Relaxed structures from a DFT study of the recoil ejection of SiH3 from the surface of Si(111), with one H on each top Si atom, then modified (added H: 5.2 per nm²)

They can include metastable forms, forms that only their symmetry keeps from distorting, and reference structures, such as a clean host or a free molecule. Many lattices were held, and may come from another functional. Learned potentials proposed many of the starting structures, and made any amorphous part.

A slab (24 H and 54 Si atoms), relaxed in r2SCAN with the first 27 atoms held:
78
Lattice="11.531 0 0 -5.7655 9.9861 0 0 0 25.4" pbc="T T F"
H 1.922 1.11 2
H 5.765 1.11 2
H 9.609 1.11 2
H 0 4.438 2
H 3.844 4.438 2
H 7.687 4.438 2
H -1.922 7.767 2
H 1.922 7.767 2
H 5.766 7.767 2
Si 1.922 1.11 3.496
Si 5.765 1.11 3.496
Si 9.609 1.11 3.496
Si 0 4.438 3.496
Si 3.844 4.438 3.496
Si 7.687 4.438 3.496
Si -1.922 7.767 3.496
Si 1.922 7.767 3.496
Si 5.766 7.767 3.496
Si 0 0 4.28
Si 3.844 0 4.28
Si 7.687 0 4.28
Si -1.922 3.329 4.28
Si 1.922 3.329 4.28
Si 5.766 3.329 4.28
Si -3.844 6.657 4.28
Si 0 6.657 4.28
Si 3.844 6.657 4.28
Si 3.84 0.002 6.623
Si 7.691 0.002 6.624
Si -1.924 3.33 6.637
Si 1.923 3.33 6.637
Si 5.766 3.331 6.629
Si 0 6.654 6.624
Si 3.845 6.657 6.63
Si 7.685 6.656 6.628
Si 5.765 9.985 6.637
Si -0.001 2.219 7.425
Si 3.852 2.214 7.415
Si 7.68 2.214 7.417
Si 5.766 5.548 7.421
Si -1.921 5.557 7.417
Si 1.921 5.556 7.418
Si -3.836 8.872 7.415
Si 0 8.877 7.377
Si 3.836 8.873 7.418
H -0.003 8.879 8.873
Si 0.001 2.219 9.78
Si 3.835 2.215 9.762
Si 7.693 2.217 9.764
Si -1.916 5.547 9.765
Si 1.918 5.543 9.766
Si 5.766 5.548 9.771
Si -3.847 8.887 9.762
Si 3.845 8.883 9.767
Si 9.608 1.11 10.544
Si 0 4.44 10.543
Si 3.829 4.428 10.503
Si 7.705 4.43 10.503
Si 5.766 7.785 10.502
Si 1.923 1.11 10.554
Si 5.763 1.451 10.833
Si -2.219 7.601 10.832
Si 2.206 7.602 10.823
H 0.942 8.33 11.03
H -0.961 8.331 11.072
H -0.002 9.984 11.078
H 9.597 1.108 12.038
H 3.817 4.422 11.996
H 7.72 4.421 11.996
H -0.003 4.45 12.037
H 5.766 7.796 11.996
H 5.763 2.116 12.169
H -2.791 7.269 12.169
H 2.756 7.285 12.173
Si 1.977 1.07 12.894
H 3.194 0.349 13.346
H 0.781 0.367 13.421
H 2.005 2.45 13.44
